Relaxed structures from a DFT study of BCl3 adsorbed on bare bixbyite Y2O3(111)

They can include metastable forms and reference structures, such as a clean host or a free molecule. Learned potentials proposed many of the starting structures, and made any amorphous part.

A slab (BCl3O72Y48), relaxed in r2SCAN+rVV10 with the first 40 atoms held:
124
Lattice="14.9658 0 0 -7.4829 12.9608 0 0 0 29" pbc="T T F"
O -0.028 6.558 5
O -1.793 9.699 5
O 1.81 9.658 5.001
O 3.585 6.307 5.317
O -3.818 6.697 5.316
O 0.222 12.912 5.317
O 9.199 3.11 5.449
O 7.665 6.412 5.45
O 10.955 0.029 5.457
O 5.573 3.434 5.451
O 2.027 3.454 5.459
O 9.457 9.473 5.458
Y 7.277 2.026 5.811
Y 9.565 5.29 5.811
Y 5.596 5.64 5.811
Y -0.003 8.639 5.75
Y -1.866 5.791 5.893
Y 3.393 8.45 5.894
Y -1.538 11.675 5.894
Y 11.103 2.109 6.04
Y 3.754 2.286 6.041
Y 1.62 5.535 6.039
Y 7.582 8.562 6.041
Y -3.504 8.785 6.039
Y 1.873 11.597 6.039
Y 0.318 2.337 6.259
Y -5.621 11.512 6.259
Y 5.294 12.068 6.259
O 1.976 0.774 6.368
O 13.301 1.325 6.368
O 7.161 10.857 6.368
O 5.379 0.816 6.641
O 11.563 4.25 6.64
O 5.496 7.889 6.642
O -0.355 4.382 6.806
O 3.86 10.463 6.805
O -3.515 11.072 6.805
O -1.696 7.598 7.076
O 1.743 7.694 7.076
O -0.058 10.624 7.076
O 7.55 2.289 7.98
O 5.684 5.278 7.99
O 9.196 5.412 7.99
O 10.998 1.9 8.212
O 3.629 2.488 8.217
O 7.815 8.554 8.225
O 2.03 12.137 8.345
O 0.291 2.113 8.435
O 2.013 5.128 8.362
O -4.06 8.642 8.364
O -5.798 11.646 8.432
O 5.506 12.164 8.433
Y 2.136 0.878 8.834
Y 5.579 1.343 8.811
Y 13.136 1.417 8.832
Y 11.013 4.161 8.811
Y 5.837 7.454 8.832
Y 7.17 10.671 8.82
Y 0.007 4.319 9.018
Y 7.475 4.314 9.042
Y -3.74 10.794 9.007
Y 3.738 10.811 9.007
Y 9.11 1.18 9.221
Y 1.828 7.229 9.191
Y 9.377 7.291 9.242
Y -2.141 7.754 9.201
Y 0.305 10.926 9.192
Y 3.959 4.478 9.251
O -0.291 6.527 9.601
O 1.979 9.447 9.589
O -1.686 9.938 9.589
O -2.006 3.519 9.676
O 5.443 9.477 9.654
O -3.44 12.937 9.664
O 7.145 0.055 9.806
O 11.331 6.152 9.827
O 3.948 6.729 9.846
O 5.755 3.237 10.075
O 9.289 3.36 10.051
O 7.364 6.337 10.147
O 7.543 11.011 10.931
O 13.224 0.955 10.955
O 1.689 1.056 10.955
O 0.382 4.264 11.23
O -3.971 10.511 11.213
O 3.616 11.16 11.214
O 9.48 0.737 11.38
O 3.467 4.377 11.438
O 9.589 7.811 11.432
O 0.31 10.728 11.649
O 1.646 7.337 11.669
O -1.977 7.853 11.663
Y -0.321 6.299 11.784
Y 2.192 9.565 11.762
Y -1.865 10.075 11.771
Y 7.396 0.047 11.978
Y -1.617 3.101 11.993
Y 11.231 6.335 12.004
Y 5.611 10.025 11.96
Y -3.987 12.786 11.967
Y 11.574 0.2 12.14
Y 3.699 6.555 12.053
Y 9.018 9.953 12.122
Y 1.866 2.851 12.168
Y 9.367 2.989 12.217
Y 0 0.01 12.279
Y 5.369 3.22 12.276
Y 7.785 6.684 12.29
O 7.304 2.183 12.496
O 4.023 8.622 12.485
O -1.977 12.116 12.549
O -2.012 5.178 12.579
O 9.414 5.194 12.563
O 7.263 8.737 12.645
O 3.803 1.876 12.685
O 11.383 2.341 12.703
O 5.748 5.518 12.898
O 0.027 2.086 13.033
O -5.696 11.902 13.023
O 5.672 11.951 13.02
B 5.63 5.506 14.283
Cl 3.792 6.05 14.801
Cl 5.794 3.768 15.028
Cl 6.859 6.624 15.133

A slab (BCl3O72Y48), relaxed in r2SCAN+rVV10 with the first 40 atoms held:
124
Lattice="14.9658 0 0 -7.4829 12.9608 0 0 0 29" pbc="T T F"
O -0.028 6.558 5
O -1.793 9.699 5
O 1.81 9.658 5.001
O 3.585 6.307 5.317
O -3.818 6.697 5.316
O 0.222 12.912 5.317
O 9.199 3.11 5.449
O 7.665 6.412 5.45
O 10.955 0.029 5.457
O 5.573 3.434 5.451
O 2.027 3.454 5.459
O 9.457 9.473 5.458
Y 7.277 2.026 5.811
Y 9.565 5.29 5.811
Y 5.596 5.64 5.811
Y -0.003 8.639 5.75
Y -1.866 5.791 5.893
Y 3.393 8.45 5.894
Y -1.538 11.675 5.894
Y 11.103 2.109 6.04
Y 3.754 2.286 6.041
Y 1.62 5.535 6.039
Y 7.582 8.562 6.041
Y -3.504 8.785 6.039
Y 1.873 11.597 6.039
Y 0.318 2.337 6.259
Y -5.621 11.512 6.259
Y 5.294 12.068 6.259
O 1.976 0.774 6.368
O 13.301 1.325 6.368
O 7.161 10.857 6.368
O 5.379 0.816 6.641
O 11.563 4.25 6.64
O 5.496 7.889 6.642
O -0.355 4.382 6.806
O 3.86 10.463 6.805
O -3.515 11.072 6.805
O -1.696 7.598 7.076
O 1.743 7.694 7.076
O -0.058 10.624 7.076
O 7.539 2.29 7.968
O 5.668 5.275 7.973
O 9.209 5.404 7.972
O 11.005 1.898 8.213
O 3.625 2.485 8.212
O 7.819 8.571 8.21
O 1.998 5.141 8.37
O -4.059 8.651 8.351
O -5.811 11.653 8.438
O 2.04 12.134 8.352
O 5.521 12.152 8.435
O 0.278 2.102 8.451
Y 2.146 0.884 8.808
Y 5.595 1.325 8.83
Y 11.012 4.157 8.808
Y 5.849 7.438 8.797
Y 7.173 10.666 8.805
Y 13.117 1.391 8.877
Y -0.002 4.327 9.025
Y 7.474 4.319 9.001
Y -3.745 10.795 9.011
Y 3.732 10.815 9.024
Y 9.093 1.183 9.195
Y 3.94 4.479 9.221
Y 1.83 7.268 9.222
Y 9.385 7.294 9.222
Y -2.144 7.759 9.196
Y 0.3 10.928 9.215
O -0.287 6.539 9.607
O 2.019 9.473 9.646
O -1.716 9.94 9.563
O -2.014 3.486 9.707
O 5.459 9.446 9.66
O -3.451 12.947 9.678
O 7.164 0.065 9.847
O 11.334 6.146 9.82
O 3.962 6.74 9.824
O 5.749 3.242 10.047
O 9.266 3.386 10.031
O 7.406 6.354 10.047
O 1.687 1.062 10.944
O 13.151 0.863 11.039
O 7.495 10.999 10.959
O 0.347 4.267 11.242
O -3.988 10.542 11.225
O 3.756 11.162 11.245
O 9.505 0.801 11.312
O 3.389 4.386 11.387
O 9.586 7.834 11.387
O 0.253 10.68 11.52
O 1.654 7.362 11.712
O -1.995 7.859 11.657
Y -0.318 6.324 11.788
Y -1.867 10.081 11.753
Y 2.197 9.636 11.881
Y 5.614 9.9 11.88
Y -1.648 3.11 12.005
Y 11.209 6.357 11.993
Y 3.83 6.523 11.995
Y -3.943 12.82 11.988
Y 0.074 0.068 12.137
Y 1.871 2.876 12.148
Y 9.018 9.936 12.126
Y 0.004 12.955 12.097
Y 11.373 0.231 12.248
Y 9.327 3.031 12.196
Y 5.412 3.331 12.214
Y 7.676 6.601 12.211
O 4.042 8.601 12.532
O 7.299 2.197 12.557
O -2.03 5.189 12.582
O 9.375 5.22 12.576
O 5.757 5.519 12.568
O -1.952 12.126 12.557
O 3.807 1.945 12.708
O 11.336 2.383 12.69
O 7.258 8.686 12.67
O 0.025 2.062 13.009
O -5.717 11.93 12.995
O 5.741 11.849 13.305
Cl 1.99 11.802 13.896
B 5.616 11.866 14.626
Cl 12.459 0.373 15.409
Cl 6.029 10.489 15.646
